Relaxed point defects in Pb5Ti3Zr2O15 (Cmm2)

Each is one defect in a periodic cell, named by the atoms that it adds and removes. Nearby atoms may have rearranged, and its site needn't be the most stable one. Unless it was free, the lattice is the bulk crystal's, which may come from another functional.

Ti in place of one O atom (O59Pb20Ti13Zr8, charge -4), loosely relaxed in r2SCAN:
100
Lattice="-5.6129 0 -8.6532 5.6129 0 -8.6532 -2.8065 -14.0302 0" pbc="T T T"
O -1.369 -9.79 -15.846
O -1.422 -7.054 -15.623
Zr -2.81 -11.205 -15.466
Zr -0.146 -2.945 -15.486
O -2.807 -11.174 -13.472
O -0.003 -8.532 -13.537
O -2.883 -5.723 -13.507
O -0.113 -2.627 -13.456
Pb -2.675 -2.957 -13.3
Pb -2.831 -8.333 -13.056
Pb -0.036 -0.088 -13.096
Pb -0.007 -11.186 -13.039
Pb -0.178 -5.606 -12.897
O 1.364 -4.283 -11.564
O -4.118 -4.248 -11.555
O -1.361 -12.666 -11.476
O -4.306 -12.616 -11.484
O 1.336 -9.788 -11.453
O -4.255 -9.724 -11.49
O 1.418 -7.078 -11.506
O -4.237 -7.016 -11.479
O -1.469 -4.264 -11.493
O 1.439 -1.346 -11.495
O -1.343 -9.782 -11.433
O -1.451 -7.062 -11.433
O -1.413 -1.274 -11.408
Ti 0.009 -14.013 -11.077
Zr -2.817 -11.22 -11.141
Ti -5.621 -8.392 -11.063
Ti -0.004 -8.399 -11.101
Ti -2.873 -5.626 -11.078
Zr -0.012 -2.774 -11.1
Ti -2.832 -0.029 -11.069
O 2.825 -5.655 -9.517
Pb -5.954 -5.207 -9.424
O 0.017 -13.951 -9.316
O -5.615 -8.428 -9.307
O 0.025 -8.357 -9.325
O -2.845 -5.64 -9.306
O -2.846 -0.041 -9.288
O -2.82 -11.232 -9.159
O -5.494 -2.559 -9.155
O 2.783 -11.195 -9.148
O -0.143 -2.79 -9.134
Pb -5.542 -0.153 -8.751
Pb -2.792 -14.021 -8.695
Pb 0.028 -11.251 -8.73
Pb -5.614 -11.19 -8.705
Pb -2.781 -8.325 -8.73
Pb 2.812 -8.288 -8.697
Pb 0.055 -5.673 -8.716
Pb -2.792 -2.775 -8.668
Pb 2.918 -3.009 -8.58
O -4.242 -12.701 -7.175
O -1.383 -12.675 -7.196
O -4.298 -9.869 -7.188
O -1.358 -9.728 -7.164
O 1.371 -9.717 -7.192
O -1.31 -6.993 -7.248
O 1.445 -7.008 -7.229
O 1.385 -4.33 -7.207
O -1.446 -1.358 -7.153
O -6.977 -12.667 -7.121
O 1.263 -12.542 -7.119
O -1.461 -4.258 -7.108
O -4.153 -1.4 -7.098
O 1.465 -1.361 -7.124
O 4.242 -1.205 -7.119
O -4.036 -7.214 -6.978
Ti -5.49 -5.847 -6.976
O -4.171 -4.321 -6.906
Ti 0.022 -14.017 -6.762
Zr -2.801 -11.205 -6.81
Ti 0.047 -8.349 -6.83
Zr 0.001 -2.827 -6.816
Ti -2.834 -0.005 -6.756
Ti -5.604 -8.461 -6.679
Ti -2.772 -5.684 -6.703
Ti 2.939 -5.513 -6.647
O 0.003 -13.983 -4.981
O 0.049 -8.28 -5.049
O -2.811 -0.002 -4.984
O -2.738 -5.809 -4.912
O -2.815 -11.212 -4.826
O 0.014 -2.731 -4.835
Pb 0.019 -5.772 -4.484
Pb -2.845 -2.695 -4.489
Pb 0.012 -11.272 -4.387
Pb -2.837 -8.358 -4.427
Pb 0.033 -0.029 -4.385
O -1.625 -4.159 -3.127
O -1.372 -7.012 -2.892
O -1.471 -1.353 -2.869
O -4.245 -12.664 -2.833
O -1.338 -12.621 -2.848
O -1.352 -9.737 -2.837
O 1.364 -1.266 -2.769
Ti -2.855 -5.619 -2.669
Zr -0.018 -2.866 -2.561
Zr -2.8 -11.201 -2.464

Ti in place of one O atom (O59Pb20Ti13Zr8, charge +3, atomic moments summing to 0.9 μB), loosely relaxed in r2SCAN:
100
Lattice="-5.6129 0 -8.6532 5.6129 0 -8.6532 -2.8065 -14.0302 0" pbc="T T T"
O -1.466 -4.257 -15.861
O -1.427 -9.628 -15.639
O -1.393 -6.923 -15.518
Zr -2.823 -11.262 -15.407
Zr -0.045 -2.838 -15.449
O 0.074 -8.375 -13.561
O -0.046 -2.744 -13.463
O -2.805 -11.2 -13.415
Pb 0.007 -5.683 -13.059
Pb -2.82 -2.639 -13.078
Pb -0.023 -11.217 -13.002
Pb -0.016 -0.024 -13.028
Pb -2.811 -8.472 -12.741
O -4.2 -6.972 -11.484
O -1.436 -6.975 -11.475
O 1.365 -6.977 -11.537
O -4.153 -4.311 -11.496
O -1.483 -4.314 -11.495
O 1.432 -4.275 -11.512
O -1.479 -1.363 -11.458
O 1.439 -1.372 -11.454
O -4.271 -12.676 -11.43
O -1.354 -12.665 -11.445
O -4.275 -9.755 -11.361
O -1.348 -9.763 -11.367
O 1.313 -9.769 -11.445
Ti -0.005 -14.019 -11.073
Zr -2.822 -11.261 -11.069
Ti -5.61 -8.359 -11.104
Ti -0.018 -8.362 -11.089
Zr -0.039 -2.827 -11.128
Ti -5.628 -14.017 -11.036
Ti -2.819 -5.603 -10.999
Pb 2.816 -8.327 -9.639
O 2.802 -5.693 -9.384
O -5.637 -13.988 -9.261
O 0.045 -8.261 -9.319
O -5.706 -8.246 -9.335
O 2.798 0.001 -9.295
O -2.818 -5.627 -9.227
O -2.776 -11.238 -9.086
O 2.86 -11.155 -9.101
O -5.569 -2.783 -9.146
O -0.057 -2.819 -9.142
Pb 2.789 -2.576 -8.791
Pb -5.64 -11.273 -8.713
Pb -0.078 -11.245 -8.712
Pb -2.816 -8.403 -8.672
Pb -5.42 -5.637 -8.749
Pb -0.215 -5.636 -8.747
Pb -2.821 -2.721 -8.672
Pb -0.039 -0.009 -8.687
Ti 2.8 -5.593 -7.517
O 1.455 -4.261 -7.198
O 1.445 -1.344 -7.172
O 4.156 -1.332 -7.181
O -4.26 -12.669 -7.111
O -6.948 -12.626 -7.104
O -1.356 -12.649 -7.122
O 1.329 -12.63 -7.117
O -4.273 -9.734 -7.131
O -1.35 -9.748 -7.142
O -4.203 -6.988 -7.131
O -1.448 -7 -7.123
O -4.159 -4.277 -7.088
O -1.468 -4.295 -7.077
O -1.461 -1.363 -7.124
O -4.184 -1.339 -7.13
O 1.411 -9.632 -6.994
Ti 2.794 -8.221 -6.907
O 1.364 -6.922 -6.882
Zr -2.827 -11.221 -6.759
Zr 0.023 -2.846 -6.796
Ti -0.01 -14.011 -6.743
Ti -5.545 -8.353 -6.67
Ti -0.086 -8.353 -6.677
Ti -2.821 -5.611 -6.673
Ti -2.81 0 -6.713
O 2.8 -0.072 -4.97
O -0.091 -8.38 -4.913
O -2.827 -5.666 -4.886
O -2.816 -0.043 -4.938
O -2.798 -11.18 -4.777
O 0.036 -2.747 -4.809
Pb -0.034 -11.217 -4.352
Pb -2.817 -8.43 -4.44
Pb -0.031 -5.679 -4.41
Pb -2.826 -2.65 -4.429
Pb -0.01 -0.027 -4.386
O -1.39 -6.975 -2.9
O -1.455 -4.277 -2.86
O -4.261 -12.671 -2.8
O -1.357 -12.667 -2.804
O -1.322 -9.773 -2.813
O -1.457 -1.371 -2.805
O 1.45 -1.358 -2.81
Ti -2.82 -5.564 -2.637
Zr 0.012 -2.829 -2.482
Zr -2.82 -11.238 -2.444
Pb 0.02 -0.037 -0.056

Ti in place of one O atom (O59Pb20Ti13Zr8, charge +5, atomic moments summing to 0.8 μB), relaxed in r2SCAN:
100
Lattice="-5.6129 0 -8.6532 5.6129 0 -8.6532 -2.8065 -14.0302 0" pbc="T T T"
O -1.459 -4.276 -15.797
O -1.478 -6.951 -15.673
O -1.446 -9.619 -15.635
Zr -2.827 -11.299 -15.425
Zr -0.022 -2.81 -15.434
O 0.099 -8.336 -13.61
O -0.037 -2.747 -13.453
O -2.797 -11.218 -13.43
Pb 0.033 -5.68 -13.05
Pb -2.821 -2.638 -13.072
Pb -0.056 -11.229 -13.026
Pb -0.025 -0.029 -13.029
Pb -2.803 -8.461 -12.733
O -1.35 -12.655 -11.451
O -4.195 -6.976 -11.495
O -1.438 -6.982 -11.48
O -4.157 -4.315 -11.495
O -1.476 -4.32 -11.493
O 1.431 -4.284 -11.504
O -4.275 -12.668 -11.432
O -4.259 -9.736 -11.403
O -1.354 -9.746 -11.408
O 1.371 -9.707 -11.356
O 1.403 -6.998 -11.447
O -1.477 -1.364 -11.445
O 1.441 -1.376 -11.437
Ti 2.792 -5.547 -11.255
Ti -0.011 -14.018 -11.094
Zr -2.823 -11.268 -11.076
Ti -0.023 -8.354 -11.058
Ti -5.595 -8.35 -11.083
Zr -0.042 -2.826 -11.117
Ti -5.625 -14.023 -11.042
Ti -2.819 -5.589 -11
Pb 2.834 -8.408 -9.706
O -5.638 -13.978 -9.262
O -5.647 -8.26 -9.315
O -0.016 -8.276 -9.293
O 2.801 -5.629 -9.33
O 2.79 0.001 -9.301
O -2.818 -5.632 -9.227
O -2.766 -11.227 -9.091
O 2.867 -11.151 -9.111
O -5.577 -2.778 -9.133
O -0.042 -2.827 -9.125
Pb 2.782 -2.462 -8.858
Pb -5.648 -11.341 -8.751
Pb -5.402 -5.64 -8.776
Pb -0.23 -5.641 -8.772
Pb -0.089 -11.316 -8.74
Pb -2.813 -8.415 -8.712
Pb -2.824 -2.719 -8.682
Pb -0.053 -0.009 -8.693
Ti 2.803 -5.455 -7.501
O 1.445 -1.353 -7.165
O 4.151 -1.337 -7.175
O -4.262 -12.671 -7.102
O -1.361 -12.659 -7.11
O -6.937 -12.628 -7.103
O 1.315 -12.64 -7.113
O -1.346 -9.757 -7.131
O -4.269 -9.737 -7.123
O -4.216 -6.978 -7.131
O -1.44 -6.997 -7.121
O -4.161 -4.274 -7.077
O -1.463 -4.3 -7.065
O 1.451 -4.284 -7.127
O -1.468 -1.361 -7.112
O -4.181 -1.333 -7.122
O 1.43 -9.625 -6.991
O 1.447 -6.955 -7.031
Ti 2.792 -8.274 -6.896
Zr -2.827 -11.237 -6.751
Zr -0.003 -2.822 -6.786
Ti -0.019 -14.02 -6.717
Ti -5.494 -8.367 -6.718
Ti -0.138 -8.366 -6.723
Ti -2.823 -5.593 -6.664
Ti -2.808 0.001 -6.694
O -0.114 -8.343 -4.96
O -2.827 -5.682 -4.871
O 2.802 -0.067 -4.946
O -2.821 -0.036 -4.917
O -2.79 -11.148 -4.766
O 0.026 -2.746 -4.8
Pb -2.817 -8.423 -4.483
Pb -0.016 -11.228 -4.366
Pb -0.057 -5.673 -4.407
Pb -2.831 -2.65 -4.427
Pb -0.006 -0.049 -4.391
O -1.448 -4.29 -2.854
O -4.276 -12.665 -2.809
O -1.343 -12.661 -2.811
O -1.43 -7.005 -2.811
O -1.461 -1.373 -2.789
O 1.446 -1.357 -2.801
O -1.369 -9.715 -2.729
Zr -2.821 -11.274 -2.466
Zr 0.014 -2.828 -2.474
Pb 0.027 -0.062 -0.072

Ti in place of one O atom (O59Pb20Ti13Zr8, charge +7, atomic moments summing to 0.9 μB), loosely relaxed in r2SCAN:
100
Lattice="-5.6129 0 -8.6532 5.6129 0 -8.6532 -2.8065 -14.0302 0" pbc="T T T"
O -1.308 -6.93 -16.333
O -1.428 -9.733 -15.774
Zr -2.843 -11.257 -15.413
Zr -0.049 -2.843 -15.404
Ti -0.123 -6.068 -15.204
O -1.476 -4.662 -15.208
O -0.236 -7.612 -14.132
O -2.779 -11.161 -13.435
O -0.077 -2.711 -13.413
Pb -2.801 -8.484 -13.095
Pb -2.767 -2.663 -13.098
Pb -2.814 -14.023 -13.039
Pb -0.017 -11.312 -13.044
Pb 0.055 -5.6 -12.512
O -1.333 -12.619 -11.457
O -4.242 -9.735 -11.54
O -1.375 -9.665 -11.502
O -1.45 -4.313 -11.472
O 1.464 -4.268 -11.458
O -4.267 -12.648 -11.427
O 1.337 -9.703 -11.447
O -4.193 -7.008 -11.408
O -1.368 -6.962 -11.437
O 1.389 -6.996 -11.418
O -4.161 -4.328 -11.418
O -1.506 -1.372 -11.435
O 1.428 -1.329 -11.414
Ti -5.633 -14.015 -11.072
Ti 0 -13.996 -11.071
Zr -2.804 -11.215 -11.093
Ti -5.575 -8.482 -11.073
Zr -0.02 -2.72 -11.095
Ti -0.009 -8.442 -10.983
Ti -2.836 -5.654 -10.99
Pb -5.507 -5.578 -9.513
O -5.63 -14.028 -9.274
O -5.505 -8.548 -9.257
O 2.796 -5.49 -9.315
O 2.809 -0.029 -9.279
O -0.01 -8.39 -9.219
O -2.807 -5.593 -9.235
O -2.815 -11.185 -9.095
O 2.774 -11.229 -9.108
O -5.734 -3.036 -9.101
O -0.131 -2.813 -9.11
Pb 2.766 -2.483 -8.895
Pb -5.614 -11.553 -8.812
Pb 2.631 -8.597 -8.836
Pb -2.697 -8.454 -8.751
Pb -0.262 -5.613 -8.75
Pb -2.74 -2.635 -8.767
Pb -2.829 -14.013 -8.667
Pb 2.775 -14.016 -8.679
Pb -0.036 -11.321 -8.672
Ti 2.67 -5.61 -7.463
Ti -5.621 -8.615 -7.268
O -4.232 -6.976 -7.344
O -1.396 -6.993 -7.151
O -6.997 -12.717 -7.127
O -4.284 -12.688 -7.091
O -1.349 -12.676 -7.088
O 1.358 -12.746 -7.09
O 1.334 -9.762 -7.11
O -1.373 -9.73 -7.076
O 1.515 -7.016 -7.137
O -1.575 -4.252 -7.083
O 1.438 -4.283 -7.143
O -4.196 -1.461 -7.076
O 4.059 -1.485 -7.128
O -1.496 -1.375 -7.116
O 1.39 -1.347 -7.14
O -4.247 -9.749 -7.008
O -4.444 -4.572 -6.755
Zr -0.017 -2.809 -6.758
Zr -2.804 -11.239 -6.738
Ti -0.012 -8.413 -6.745
Ti -2.766 -5.666 -6.696
Ti -2.837 -0.03 -6.685
Ti 2.772 -0.027 -6.688
O -0.037 -8.298 -4.971
O -2.705 -5.798 -4.906
O 2.782 -0.091 -4.911
O -2.845 -0.033 -4.909
O -2.805 -11.229 -4.755
O -0.047 -2.806 -4.771
Pb -0.086 -5.728 -4.487
Pb -2.8 -14.002 -4.385
Pb -0.009 -11.258 -4.386
Pb -2.749 -8.419 -4.42
Pb -2.806 -2.677 -4.438
O -4.26 -12.667 -2.814
O -1.356 -12.653 -2.783
O -1.345 -9.735 -2.811
O -1.414 -4.346 -2.819
O -1.504 -1.399 -2.761
O 1.431 -1.354 -2.763
O -1.361 -7.012 -2.714
Zr -2.821 -11.215 -2.464
Ti -2.731 -5.645 -2.503
Zr 0.006 -2.778 -2.493

Ti in place of one O atom (O59Pb20Ti13Zr8, charge -1, atomic moments summing to 0.8 μB), loosely relaxed in r2SCAN:
100
Lattice="-5.6129 0 -8.6532 5.6129 0 -8.6532 -2.8065 -14.0302 0" pbc="T T T"
O -1.358 -9.832 -15.85
O -1.446 -7.14 -15.715
Zr -2.825 -11.231 -15.451
Zr -0.19 -2.954 -15.509
Ti -0.011 -5.8 -15.429
O -1.533 -4.582 -14.703
O -2.815 -11.112 -13.459
O -0.05 -8.524 -13.517
O -0.06 -2.614 -13.457
Pb -2.807 -8.488 -13.06
Pb -2.699 -2.788 -13.129
Pb 0.017 -0.161 -13.142
Pb -0.015 -11.201 -13.038
Pb -0.03 -5.682 -12.67
O -4.063 -4.258 -11.692
O -4.17 -6.986 -11.586
O -4.303 -12.65 -11.462
O -1.332 -12.62 -11.471
O -4.256 -9.73 -11.505
O -1.486 -1.363 -11.463
O 1.395 -1.304 -11.481
O 1.297 -9.808 -11.408
O -1.413 -9.733 -11.435
O 1.412 -7.093 -11.415
O -1.462 -6.99 -11.396
O -1.48 -4.286 -11.448
O 1.394 -4.305 -11.425
Ti 2.8 -5.653 -11.224
Ti 0.002 -14.001 -11.075
Zr -2.828 -11.254 -11.115
Ti -5.594 -8.384 -11.097
Ti -0.025 -8.446 -11.053
Zr -0.009 -2.777 -11.07
Ti -2.828 -0.008 -11.074
Ti -2.872 -5.646 -10.976
O 2.885 -5.685 -9.385
Pb -5.749 -5.38 -9.375
O 0.01 -13.921 -9.316
O -0.045 -8.391 -9.287
O -5.557 -8.315 -9.346
O -2.858 -0.058 -9.301
O -2.934 -5.64 -9.219
O -5.569 -2.792 -9.189
O -2.826 -11.217 -9.132
O 2.766 -11.249 -9.132
O -0.182 -2.773 -9.113
Pb 2.843 -2.823 -8.83
Pb -0.01 -11.279 -8.718
Pb -5.613 -11.232 -8.68
Pb -2.826 -8.399 -8.663
Pb 2.783 -8.417 -8.699
Pb -0.08 -5.703 -8.654
Pb -2.802 -2.766 -8.652
Pb -0.02 -0.009 -8.678
Ti 2.994 -5.448 -7.366
O 1.406 -6.99 -7.266
O -1.383 -12.671 -7.161
O -4.29 -9.837 -7.174
O 1.364 -9.736 -7.163
O -1.369 -7.001 -7.166
O 1.424 -4.265 -7.154
O 1.4 -1.341 -7.161
O 4.123 -1.343 -7.183
O -7.009 -12.704 -7.142
O -4.282 -12.702 -7.13
O 1.304 -12.641 -7.127
O -1.367 -9.742 -7.12
O -1.491 -4.279 -7.091
O -4.241 -1.408 -7.126
O -1.503 -1.38 -7.142
O -4.122 -7.165 -6.891
O -4.215 -4.322 -6.853
Zr -2.815 -11.215 -6.784
Ti 0.029 -8.356 -6.809
Zr -0.002 -2.845 -6.803
Ti -2.866 -0.04 -6.753
Ti 2.785 -0.006 -6.762
Ti -5.629 -8.458 -6.661
Ti -2.834 -5.68 -6.63
O -0.019 -14.028 -4.989
O 0.019 -8.304 -5.026
O -2.868 -0.064 -4.978
O -2.818 -11.185 -4.795
O -2.732 -5.744 -4.826
O -0.073 -2.746 -4.815
Pb -0.078 -5.764 -4.494
Pb -0.008 -11.264 -4.383
Pb -2.818 -8.408 -4.403
Pb -2.833 -2.716 -4.448
Pb -0.011 -0.007 -4.406
O -4.239 -12.681 -2.858
O -1.366 -7.01 -2.883
O -1.531 -4.231 -2.902
O -1.361 -12.656 -2.839
O -1.356 -9.734 -2.801
O -1.469 -1.364 -2.842
O 1.401 -1.318 -2.838
Zr 0.027 -2.835 -2.586
Zr -2.805 -11.219 -2.452
Pb 0.019 -0.083 -0.06

Ti in place of one O atom (O59Pb20Ti13Zr8, charge -3, atomic moments summing to 0.8 μB), loosely relaxed in r2SCAN:
100
Lattice="-5.6129 0 -8.6532 5.6129 0 -8.6532 -2.8065 -14.0302 0" pbc="T T T"
O -1.366 -9.784 -15.839
O -1.429 -7.051 -15.644
Zr -2.809 -11.211 -15.466
Zr -0.09 -2.906 -15.461
O -0.011 -8.519 -13.555
O -2.81 -11.18 -13.473
O -2.903 -5.743 -13.466
O -0.067 -2.627 -13.451
Pb -2.717 -2.903 -13.171
Pb -0.023 -0.066 -13.086
Pb -0.006 -11.188 -13.04
Pb -2.827 -8.36 -13.038
Pb -0.17 -5.591 -12.887
O 1.367 -4.279 -11.551
O -4.08 -4.206 -11.567
O -1.353 -12.656 -11.475
O -4.289 -12.64 -11.485
O 1.331 -9.783 -11.452
O -4.264 -9.734 -11.485
O 1.413 -7.069 -11.502
O -4.244 -7.01 -11.455
O -1.462 -4.257 -11.487
O 1.441 -1.334 -11.479
O -1.354 -9.767 -11.435
O -1.445 -7.045 -11.426
O -1.445 -1.321 -11.448
Ti 2.756 -5.621 -11.314
Ti 0.014 -14.007 -11.072
Zr -2.814 -11.221 -11.132
Ti -5.628 -8.398 -11.063
Ti -0.003 -8.397 -11.092
Ti -2.868 -5.638 -11.087
Zr 0.004 -2.771 -11.097
Ti -2.832 -0.024 -11.081
O 2.847 -5.635 -9.516
Pb -5.888 -5.238 -9.464
O 0.016 -13.949 -9.311
O -5.629 -8.426 -9.307
O 0.024 -8.352 -9.318
O -2.844 -5.64 -9.313
O -2.857 -0.062 -9.303
O -2.813 -11.225 -9.153
O -5.461 -2.56 -9.179
O 2.789 -11.19 -9.149
O -0.121 -2.79 -9.132
Pb -5.558 -0.14 -8.754
Pb -2.774 -14.023 -8.694
Pb 0.032 -11.26 -8.729
Pb -5.615 -11.193 -8.703
Pb -2.801 -8.327 -8.727
Pb 2.809 -8.305 -8.705
Pb 0.016 -5.675 -8.711
Pb 2.927 -3.063 -8.656
Pb -2.794 -2.756 -8.69
O -4.238 -12.697 -7.177
O -1.367 -12.667 -7.187
O -4.294 -9.848 -7.181
O -1.357 -9.732 -7.157
O 1.366 -9.729 -7.185
O -1.328 -7.004 -7.246
O 1.43 -7.004 -7.217
O 1.447 -4.284 -7.185
O -1.455 -1.361 -7.152
O 4.192 -1.301 -7.151
O -6.966 -12.661 -7.134
O 1.301 -12.596 -7.132
O -1.432 -4.284 -7.11
O -4.157 -1.384 -7.1
O 1.437 -1.338 -7.144
O -4.075 -7.176 -6.986
Ti -5.548 -5.799 -6.972
O -4.155 -4.304 -6.922
Ti -5.631 -14.027 -6.754
Zr -2.799 -11.202 -6.81
Ti 0.032 -8.363 -6.825
Zr 0.004 -2.823 -6.821
Ti 2.821 -0.006 -6.774
Ti -5.607 -8.453 -6.69
Ti -2.782 -5.681 -6.708
Ti 2.847 -5.582 -6.6
O -5.614 -14.027 -4.982
O 0.014 -14.006 -4.997
O 0.039 -8.283 -5.044
O -2.734 -5.798 -4.916
O -2.815 -11.213 -4.825
O 0.015 -2.733 -4.838
Pb -0.01 -5.773 -4.48
Pb -2.838 -2.696 -4.488
Pb 0.011 -11.265 -4.388
Pb -2.843 -8.356 -4.431
Pb 0.021 -0.02 -4.4
O -1.626 -4.153 -3.101
O -1.378 -7.013 -2.884
O -1.464 -1.345 -2.858
O -4.244 -12.661 -2.832
O -1.34 -12.631 -2.848
O -1.354 -9.74 -2.842
O 1.395 -1.293 -2.83
Zr -0.016 -2.859 -2.566
Zr -2.802 -11.199 -2.468

Ti in place of one Pb atom (O60Pb19Ti13Zr8, charge +2), loosely relaxed in r2SCAN:
100
Lattice="-5.6129 0 -8.6532 5.6129 0 -8.6532 -2.8065 -14.0302 0" pbc="T T T"
O -1.391 -7.062 -16.018
O -1.342 -9.741 -15.807
O -1.476 -4.397 -15.625
Zr -2.807 -11.177 -15.459
Zr -0.031 -2.86 -15.421
O -2.81 -6.649 -13.757
O 0.055 -8.188 -13.662
O -2.788 -11.367 -13.498
O 0.007 -2.769 -13.438
Pb 0.04 -11.374 -13.159
Pb -2.772 -13.977 -13.078
Pb 0.121 -5.624 -13.106
Pb -2.797 -2.586 -13.052
Ti -2.81 -7.979 -12.356
O -4.08 -9.455 -11.781
O -1.539 -9.44 -11.769
O 1.281 -9.782 -11.504
O 1.384 -6.977 -11.487
O -1.521 -6.947 -11.45
O -4.169 -4.272 -11.485
O 1.473 -4.256 -11.493
O -1.459 -4.235 -11.47
O -1.441 -1.302 -11.455
O 1.447 -1.299 -11.467
O -4.31 -12.528 -11.444
O -1.31 -12.542 -11.442
O -4.091 -6.962 -11.44
Zr -2.804 -11.116 -11.242
Ti 0.047 -8.395 -11.188
Ti 2.809 -5.612 -11.063
Zr 0.02 -2.788 -11.119
Ti -5.608 -13.983 -11.032
Ti 0 -14.004 -11.026
Ti -2.803 -5.442 -10.947
O -5.546 -8.448 -9.439
O -0.077 -8.443 -9.436
O -5.618 -14.014 -9.274
O 0.007 -14.021 -9.268
O 2.812 -5.593 -9.297
O 2.802 -11.178 -9.183
O -2.797 -11.027 -9.245
O -2.809 -5.517 -9.194
O -5.673 -2.868 -9.116
O 0.049 -2.822 -9.124
Pb 2.81 -8.46 -8.799
Pb -5.618 -11.181 -8.741
Pb 0.005 -11.181 -8.736
Pb -2.805 -8.403 -8.734
Pb -5.622 -5.68 -8.741
Pb 0.013 -5.681 -8.739
Pb 0.014 -0.035 -8.7
Pb 2.811 -2.909 -8.644
Pb -2.807 -2.76 -8.644
O 1.388 -7.063 -7.368
O -6.977 -12.654 -7.196
O 1.367 -12.67 -7.176
O -4.261 -12.634 -7.194
O -1.357 -12.647 -7.181
O 1.336 -9.746 -7.152
O -4.228 -6.999 -7.218
O -1.384 -6.996 -7.217
O -4.261 -9.717 -7.128
O -1.355 -9.718 -7.129
O -4.164 -4.275 -7.092
O -1.457 -4.27 -7.096
O -4.179 -1.367 -7.132
O -1.431 -1.355 -7.137
O 1.449 -1.371 -7.132
O 4.149 -1.387 -7.128
O 1.47 -4.393 -6.986
Ti -5.623 -14.012 -6.808
Ti 0.007 -14.021 -6.802
Zr -2.809 -11.19 -6.828
Ti -5.609 -8.37 -6.762
Ti -0.006 -8.371 -6.762
Ti 2.806 -5.876 -6.79
Ti -2.811 -5.645 -6.836
Zr 0.03 -2.863 -6.77
O 0.012 -14.012 -5.009
O -5.638 -13.933 -5.024
O -0.052 -8.2 -5.009
O -2.813 -5.776 -5.036
O -2.808 -11.259 -4.845
O -0.013 -2.778 -4.788
Pb -0.043 -11.338 -4.49
Pb -2.816 -8.273 -4.509
Pb -0.115 -5.627 -4.453
Pb -2.799 -2.731 -4.392
Pb -0.017 -0.013 -4.393
O -1.372 -12.675 -2.852
O -1.267 -9.804 -2.862
O -1.463 -4.278 -2.852
O -4.246 -12.673 -2.844
O -1.389 -6.992 -2.837
O 1.464 -1.354 -2.799
O -1.464 -1.35 -2.813
Zr -2.812 -11.204 -2.516
Ti -0.048 -8.399 -2.536
Zr -0.013 -2.809 -2.452
Pb -0.01 -0.003 -0.042

Ti in place of one Pb atom (O60Pb19Ti13Zr8, charge +1, atomic moments summing to 0.8 μB), loosely relaxed in r2SCAN:
100
Lattice="-5.6129 0 -8.6532 5.6129 0 -8.6532 -2.8065 -14.0302 0" pbc="T T T"
O -1.396 -7.043 -15.954
O -1.341 -9.745 -15.817
O -1.468 -4.359 -15.656
Zr -2.808 -11.172 -15.446
Zr -0.017 -2.847 -15.43
O 0.015 -8.215 -13.657
O -2.8 -6.296 -13.646
O -2.782 -11.356 -13.49
O -0.001 -2.736 -13.45
Pb -2.775 -14 -13.077
Pb 0.024 -11.341 -13.127
Pb 0.004 -5.686 -13.09
Pb -2.797 -2.629 -13.043
Ti -2.798 -8.117 -12.389
O -4.109 -9.531 -11.716
O -1.5 -9.525 -11.691
O 1.293 -9.771 -11.505
O -4.153 -6.974 -11.484
O -1.451 -6.959 -11.478
O 1.392 -6.992 -11.507
O -4.161 -4.263 -11.51
O 1.47 -4.252 -11.503
O -1.467 -4.235 -11.497
O -1.447 -1.313 -11.462
O 1.445 -1.307 -11.467
O -4.301 -12.563 -11.448
O -1.313 -12.568 -11.445
Zr -2.807 -11.146 -11.206
Ti -5.645 -8.382 -11.167
Ti 0.036 -8.379 -11.161
Ti 2.807 -5.612 -11.107
Zr 0.019 -2.802 -11.128
Ti -5.612 -13.994 -11.039
Ti 0.004 -14.012 -11.036
Ti -2.807 -5.507 -11.024
O -5.565 -8.417 -9.41
O -0.034 -8.404 -9.402
O -5.621 -14.014 -9.281
O 0.013 -14.009 -9.277
O -2.81 -5.56 -9.267
O 2.809 -5.599 -9.344
O 2.798 -11.18 -9.18
O -2.808 -11.064 -9.215
O -5.665 -2.866 -9.13
O 0.036 -2.827 -9.136
Pb 2.802 -8.406 -8.761
Pb -5.627 -11.181 -8.736
Pb 0.015 -11.19 -8.735
Pb -2.814 -8.372 -8.744
Pb -5.624 -5.68 -8.734
Pb 0.014 -5.69 -8.732
Pb 2.816 -2.936 -8.657
Pb -2.803 -2.797 -8.67
Pb 0.011 -0.032 -8.706
O 1.394 -7.041 -7.295
O 1.365 -12.659 -7.184
O -6.978 -12.648 -7.201
O -4.26 -12.639 -7.196
O -1.357 -12.646 -7.19
O 1.334 -9.748 -7.158
O -4.225 -7.003 -7.207
O -1.391 -7 -7.213
O -4.176 -1.364 -7.151
O -1.439 -1.356 -7.154
O -4.268 -9.719 -7.126
O -1.353 -9.72 -7.132
O -4.155 -4.272 -7.115
O -1.459 -4.269 -7.122
O 1.444 -1.363 -7.148
O 4.156 -1.378 -7.144
O 1.471 -4.352 -7.007
Ti -5.622 -14.013 -6.811
Ti 0.005 -14.025 -6.808
Zr -2.81 -11.185 -6.833
Ti -5.621 -8.368 -6.758
Ti -0.002 -8.371 -6.764
Ti -2.808 -5.646 -6.805
Zr 0.021 -2.852 -6.779
Ti 2.809 -5.818 -6.716
O 0.007 -14.005 -5.021
O -5.638 -13.943 -5.03
O -0.045 -8.229 -5.008
O -2.805 -5.757 -5.027
O -2.796 -11.25 -4.846
O -0.019 -2.747 -4.802
Pb -0.034 -11.32 -4.465
Pb -2.803 -8.277 -4.48
Pb -0.003 -5.68 -4.437
Pb -2.795 -2.761 -4.39
Pb -0.013 -0.012 -4.398
O -1.28 -9.79 -2.858
O -1.393 -7.004 -2.852
O -1.462 -4.271 -2.863
O -4.247 -12.669 -2.846
O -1.368 -12.668 -2.849
O -1.461 -1.352 -2.82
O 1.458 -1.352 -2.809
Zr -2.812 -11.192 -2.511
Zr -0.011 -2.82 -2.466
Pb -2.82 -14.026 -0.052
